Relaxed surfaces of SbPd7Ni2 (C2/m)

Miller indices refer to the conventional cell with roughly a = 8.7 Å, b = 4.0 Å, c = 8.4 Å, beta = 90.5°. A slab's termination, or an adsorbate's site, needn't be the most stable one. Unless it was free, the lattice is the bulk crystal's, which may come from another functional.

A (001) slab (8 Ni, 28 Pd and 4 Sb atoms, net moment 12.1 μB), relaxed in r2SCAN:
40
Lattice="4.6498 0 0 -1.2608 7.1796 0 0 0 31.9701" pbc="T T F"
Sb -1.231 7.177 7.453
Pd 1.093 6.05 8.142
Pd 4.023 2.498 8.227
Pd 1.72 1.404 8.961
Pd 3.41 4.963 9.013
Pd 1.041 3.884 9.924
Pd 3.975 0.32 9.991
Ni 3.407 2.811 10.737
Ni 0.42 6.335 10.688
Pd 1.086 1.69 11.543
Pd 2.676 5.296 11.577
Ni 3.309 0.638 12.441
Ni 0.355 4.204 12.396
Pd 2.697 3.118 13.201
Pd -0.229 6.683 13.152
Pd 0.322 1.994 14.076
Pd 2.074 5.653 14.149
Pd -0.222 4.49 15.021
Pd 2.638 0.952 15.089
Sb 2.124 3.426 16.002
Sb -0.894 6.967 15.968
Pd -0.147 2.262 16.881
Pd 1.452 5.904 16.949
Pd 3.805 4.74 17.821
Pd 2.169 1.22 17.894
Pd 4.443 0.096 18.769
Pd 1.459 3.71 18.818
Ni 3.831 2.576 19.529
Ni 0.875 6.19 19.574
Pd 1.405 1.524 20.427
Pd 3.204 5.098 20.393
Ni 3.733 0.403 21.234
Ni 0.81 4.059 21.282
Pd 3.166 2.894 21.979
Pd 0.189 6.509 22.047
Pd 0.771 1.81 23.009
Pd 2.47 5.431 22.957
Pd 3.117 0.716 23.743
Pd 0.137 4.344 23.828
Sb 2.461 3.217 24.517

A (001) slab (4 Ni, 14 Pd and 2 Sb atoms, net moment 6.2 μB), relaxed in r2SCAN with the first 9 atoms held:
20
Lattice="3.9696 0 0 -1.9848 4.2049 0 0 0 31.0374" pbc="T T F"
Pd 1.985 0.22 11.563
Ni 1.985 2.765 12.4
Pd 0 1.126 13.197
Pd 0 3.659 14.113
Pd 1.985 2.037 15.052
Sb 0 0.44 15.985
Pd 0 3.049 16.918
Pd 1.985 1.426 17.857
Pd 1.985 3.96 18.773
Sb 0 0.069 7.353
Pd 0 2.642 8.062
Pd 1.985 1.015 8.982
Pd 1.985 3.525 9.95
Ni 0 1.903 10.737
Ni 0 2.33 19.58
Pd 1.985 0.637 20.38
Ni 1.985 3.141 21.233
Pd 0 1.491 22.033
Pd 0 4.024 22.903
Pd 1.985 2.409 23.619
